Relaxed point defects in CdZn3Te4 (I-42m)

Each is one defect in a periodic cell, named by the atoms that it adds and removes. Nearby atoms may have rearranged, and its site needn't be the most stable one. Unless it was free, the lattice is the bulk crystal's, which may come from another functional.

One interstitial H atom (Cd6HTe24Zn18, charge +1), loosely relaxed in r2SCAN:
49
Lattice="3.1156 -9.3468 -6.2042 3.1156 9.3468 -6.2042 9.3468 -3.1156 6.2042" pbc="T T T"
Zn 6.241 -3.09 -9.347
Zn 9.433 -0.129 -9.181
Zn 6.119 3.222 -9.189
Te 4.708 -4.697 -7.869
Te 7.701 -1.529 -7.769
Te 4.724 1.468 -7.794
Zn 6.595 -5.863 -6.576
Cd 3.113 -3.077 -6.184
Cd 9.394 -3.127 -6.173
Zn 6.237 0.01 -6.187
Zn 12.467 -0.001 -6.186
Zn 6.225 6.235 -6.192
H 5.55 -7.054 -5.361
Te 13.916 -4.761 -4.6
Te 4.75 -1.466 -4.584
Te 10.994 -1.476 -4.576
Te 7.734 1.48 -4.601
Te 4.75 4.75 -4.595
Te 7.723 -4.741 -4.544
Te 4.533 -7.937 -4.333
Zn 9.379 -6.268 -3.093
Zn 6.207 -3.082 -3.084
Zn 12.453 -3.125 -3.1
Zn 3.08 0.002 -3.137
Zn 9.348 -0.002 -3.101
Zn 6.267 3.127 -3.144
Te 4.648 1.6 -1.67
Te 10.819 -10.809 -1.624
Te 7.876 -7.864 -1.6
Te 4.61 -4.585 -1.591
Te 10.819 -4.601 -1.617
Te 1.652 -1.639 -1.627
Te 7.863 -1.628 -1.62
Te 10.834 1.63 -1.626
Te 7.865 4.597 -1.622
Cd 12.376 6.147 -0.101
Cd 6.246 -6.229 0.011
Zn 9.329 -3.123 -0.015
Cd 6.257 -0.006 0.021
Cd 12.451 0.018 0.006
Zn 9.341 3.095 -0.029
Te 10.828 -7.842 1.605
Te 7.871 -4.594 1.614
Te 4.612 -1.642 1.61
Te 10.822 -1.637 1.589
Te 7.88 1.629 1.611
Zn 9.341 -6.225 3.099
Zn 6.24 -3.127 3.099
Zn 9.349 -0.034 3.071

One interstitial H atom (Cd16HTe64Zn48, charge -1), relaxed in r2SCAN:
129
Lattice="0 -12.4624 -12.4085 -12.4624 0 -12.4085 12.4624 0 -12.4085" pbc="T T T"
Te -1.476 -10.983 -32.643
Te 1.478 -10.988 -29.451
Te -4.744 -10.971 -29.415
Te -1.488 -7.714 -29.421
Zn 3.112 -12.451 -27.96
Zn 0.005 -9.365 -27.96
Zn -3.105 -12.456 -27.932
Te 4.596 -10.829 -26.457
Te 1.664 -7.9 -26.493
Te -7.868 -10.827 -26.437
Te -1.634 -10.823 -26.443
Te -4.591 -7.861 -26.439
Te -1.653 -4.588 -26.42
Cd 0.036 -6.273 -24.882
Cd 0.003 -12.459 -24.841
Cd 6.226 -12.459 -24.846
Zn -3.132 -9.365 -24.824
Zn 3.123 -9.358 -24.837
Zn -9.346 -9.345 -24.809
Te -1.576 -7.932 -23.253
Te 1.703 -4.661 -23.261
Te -4.676 -4.517 -23.257
Te -1.699 -1.554 -23.272
Te -10.82 -10.833 -23.205
Te -4.615 -10.823 -23.203
Te 1.635 -10.829 -23.214
Te 7.843 -10.816 -23.22
Te -7.86 -7.869 -23.204
Te 4.598 -7.869 -23.217
H -1.494 -4.721 -23.188
Zn -2.54 -5.689 -22.255
Zn -0.518 -3.676 -22.246
Zn -3.123 -12.452 -21.736
Zn 3.112 -12.448 -21.723
Zn 9.324 -12.429 -21.72
Zn 0.009 -9.366 -21.698
Zn 6.219 -9.343 -21.724
Zn 3.132 -6.246 -21.704
Zn 3.068 -0.043 -21.653
Zn -6.193 -9.297 -21.647
Te -4.678 -7.596 -20.378
Te 1.368 -1.557 -20.378
Te -7.713 -10.984 -20.254
Te -1.495 -10.979 -20.22
Te 4.746 -10.975 -20.223
Te -10.984 -7.71 -20.246
Te 1.478 -7.711 -20.215
Te 7.706 -7.708 -20.236
Te -7.716 -4.757 -20.229
Te 4.746 -4.742 -20.223
Te -4.762 -1.464 -20.228
Te -1.488 -4.738 -20.025
Cd -9.339 -9.355 -18.65
Cd -3.186 -9.264 -18.726
Zn -6.172 -6.303 -18.688
Cd 3.038 -3.048 -18.725
Zn 0.072 -0.061 -18.69
Zn -0.005 -12.457 -18.615
Zn 6.227 -12.458 -18.609
Zn -6.247 -12.447 -18.629
Cd 3.113 -9.342 -18.613
Cd 9.352 -9.349 -18.644
Zn 6.226 -6.227 -18.616
Cd -3.166 -3.062 -18.554
Zn 0.032 -6.262 -18.538
Te -4.748 -10.941 -17.055
Te 4.711 -1.484 -17.053
Te 1.481 -10.979 -16.997
Te -7.706 -7.711 -17.042
Te -1.506 -7.747 -16.999
Te 4.749 -7.712 -16.997
Te -4.776 -4.765 -17.004
Te -10.983 -4.744 -17.013
Te 1.517 -4.724 -16.998
Te 7.711 -4.744 -17.01
Te -7.722 -1.486 -17.006
Te -1.464 -1.455 -17.002
Zn -3.135 -12.425 -15.57
Zn -6.244 -9.344 -15.551
Zn -9.335 -6.242 -15.553
Zn 6.194 -3.095 -15.565
Zn -0.017 -9.349 -15.513
Zn 6.238 -9.346 -15.516
Zn -3.121 -6.229 -15.532
Zn 3.118 -6.213 -15.512
Zn 9.357 -6.219 -15.523
Zn -6.238 -3.126 -15.524
Zn 0 -3.11 -15.53
Zn 12.435 -3.14 -15.519
Te 7.825 -1.591 -14.11
Te -1.646 -10.833 -14.032
Te -4.604 -7.871 -14.041
Te 1.638 -7.867 -14.032
Te -7.872 -4.601 -14.039
Te -1.64 -4.59 -14.036
Te 4.602 -4.586 -14.028
Te -10.837 -1.648 -14.038
Te -4.598 -1.633 -14.036
Te 1.64 -1.625 -14.038
Zn 9.272 -3.04 -12.46
Cd 0.023 -12.445 -12.434
Zn -3.119 -9.343 -12.424
Cd -6.234 -6.234 -12.435
Cd -0.002 -6.228 -12.437
Cd 6.22 -6.244 -12.422
Zn -9.331 -3.103 -12.421
Zn -3.12 -3.111 -12.413
Zn 3.113 -3.11 -12.422
Cd -6.232 0.001 -12.418
Te -1.636 -7.859 -10.809
Te -4.604 -4.6 -10.807
Te 1.627 -4.593 -10.808
Te -7.87 -1.62 -10.801
Te -1.633 -1.626 -10.806
Te 4.585 -1.611 -10.807
Zn -0.002 -9.354 -9.329
Zn -3.117 -6.227 -9.321
Zn 3.12 -6.228 -9.33
Zn -6.244 -3.114 -9.33
Zn -0.006 -3.113 -9.319
Zn 6.191 -3.088 -9.293
Te -1.483 -4.748 -7.826
Te -4.759 -1.476 -7.835
Te 1.476 -1.473 -7.827
Zn 0.003 -6.235 -6.215
Cd -3.126 -3.107 -6.228
Cd 3.114 -3.118 -6.232
Te -1.488 -1.483 -4.603
Zn 3.113 -0.009 -3.107

One interstitial H atom (Cd16HTe64Zn48, atomic moments summing to 0.6 μB), relaxed in r2SCAN:
129
Lattice="0 -12.4624 -12.4085 -12.4624 0 -12.4085 12.4624 0 -12.4085" pbc="T T T"
Te -1.553 -11 -32.538
Cd 3.113 -9.353 -31.013
Te -4.732 -10.996 -29.417
Te 1.483 -10.98 -29.387
Te -1.476 -7.699 -29.394
Zn -0.007 -9.343 -27.912
Zn 6.234 -9.349 -27.909
Zn -3.094 -6.214 -27.902
Zn 3.114 -6.225 -27.91
Te -7.781 -10.826 -26.528
Te -1.638 -10.828 -26.423
Te 4.595 -10.828 -26.419
Te -4.584 -7.857 -26.438
Te 1.635 -7.866 -26.421
Te -1.625 -4.577 -26.411
Cd -6.237 -12.448 -24.826
Zn -3.114 -9.338 -24.818
Zn 3.117 -9.346 -24.804
Zn 9.34 -9.343 -24.795
Cd 0 -6.231 -24.815
Zn -3.133 -3.132 -24.789
Zn 3.103 -3.106 -24.805
H -10.102 -10.151 -24.151
Te -4.594 -10.834 -23.205
Te 1.631 -10.832 -23.2
Te 7.861 -10.832 -23.188
Te -1.636 -7.86 -23.193
Te 4.601 -7.86 -23.197
Te -7.842 -7.848 -23.208
Te -4.611 -4.613 -23.19
Te 1.628 -4.596 -23.191
Te -1.674 -1.67 -23.162
Te -11.175 -11.177 -22.821
Zn 3.118 -12.455 -21.715
Zn -6.236 -9.362 -21.734
Zn 0.006 -9.344 -21.717
Zn 6.226 -9.344 -21.709
Zn -3.132 -6.239 -21.699
Zn 3.116 -6.234 -21.713
Zn -6.236 -3.131 -21.7
Zn -0.009 -3.133 -21.693
Zn -3.135 -0.004 -21.69
Zn 12.354 -9.323 -21.588
Zn 3.136 -0.117 -21.585
Te -7.712 -10.985 -20.212
Te -1.478 -10.984 -20.229
Te 4.752 -10.98 -20.219
Te -10.983 -7.71 -20.207
Te -4.769 -7.726 -20.222
Te 1.479 -7.708 -20.223
Te 7.714 -7.702 -20.23
Te -7.721 -4.767 -20.221
Te -1.497 -4.766 -20.21
Te 4.759 -4.746 -20.233
Te -4.765 -1.496 -20.209
Te 1.461 -1.559 -20.128
Zn -6.222 -12.455 -18.6
Cd -3.119 -9.352 -18.628
Cd 3.124 -9.334 -18.62
Cd 9.318 -9.309 -18.579
Zn -12.45 -6.216 -18.595
Zn -6.233 -6.235 -18.604
Zn -0.004 -6.235 -18.606
Zn 6.249 -6.211 -18.622
Cd 3.149 -3.153 -18.574
Cd -3.117 -3.119 -18.604
Zn -6.235 -0.005 -18.607
Zn -0.009 -0.012 -18.566
Te -4.742 -10.973 -16.988
Te 1.483 -10.967 -17.008
Te -7.718 -7.717 -16.985
Te -1.496 -7.719 -17.003
Te 4.762 -7.692 -17.019
Te -4.753 -4.752 -16.987
Te -10.973 -4.734 -16.985
Te 1.469 -4.742 -16.998
Te 7.722 -4.739 -16.984
Te -7.722 -1.493 -17.005
Te -1.496 -1.499 -16.964
Te 4.761 -1.479 -16.986
Zn 6.282 -9.325 -15.577
Zn -3.108 -12.446 -15.504
Zn 3.123 -12.443 -15.542
Zn 0.004 -9.334 -15.528
Zn -3.117 -6.24 -15.507
Zn 3.135 -6.186 -15.549
Zn -12.451 -3.101 -15.501
Zn -6.242 -3.116 -15.509
Zn -0.006 -3.131 -15.488
Zn 6.247 -3.096 -15.494
Zn -3.125 -0.005 -15.491
Zn 3.119 -0.009 -15.502
Te 1.638 -7.798 -14.101
Te -1.629 -10.805 -14.013
Te -4.597 -7.868 -14.009
Te -7.874 -4.589 -14.008
Te -1.641 -4.611 -14.002
Te 4.61 -4.585 -14.021
Te -10.812 -1.611 -14.021
Te -4.606 -1.643 -14.008
Te 1.637 -1.642 -14.013
Te 7.883 -1.625 -14.004
Zn 3.299 -9.184 -12.643
Cd -6.234 -6.227 -12.413
Cd 0.021 -6.24 -12.411
Cd 6.243 -6.227 -12.42
Zn -3.117 -3.118 -12.398
Zn 3.126 -3.117 -12.404
Cd 12.372 -0.082 -12.444
Cd 0.003 -0.002 -12.415
Cd 6.232 -0.002 -12.406
Te -1.627 -7.859 -10.781
Te -4.601 -4.599 -10.79
Te 1.635 -4.598 -10.79
Te -7.864 -1.625 -10.787
Te -1.63 -1.632 -10.793
Te 4.603 -1.634 -10.782
Zn -3.111 -6.219 -9.307
Zn 3.11 -6.244 -9.318
Zn -6.223 -3.108 -9.311
Zn -0.006 -3.117 -9.306
Zn -3.115 -0.009 -9.306
Te -1.476 -4.748 -7.807
Te -4.749 -1.478 -7.809
Te 1.478 -1.477 -7.82
Cd -3.112 -3.112 -6.2
Cd 3.112 -3.119 -6.222
Zn 0 0.001 -6.203
Te -1.479 -1.476 -4.58
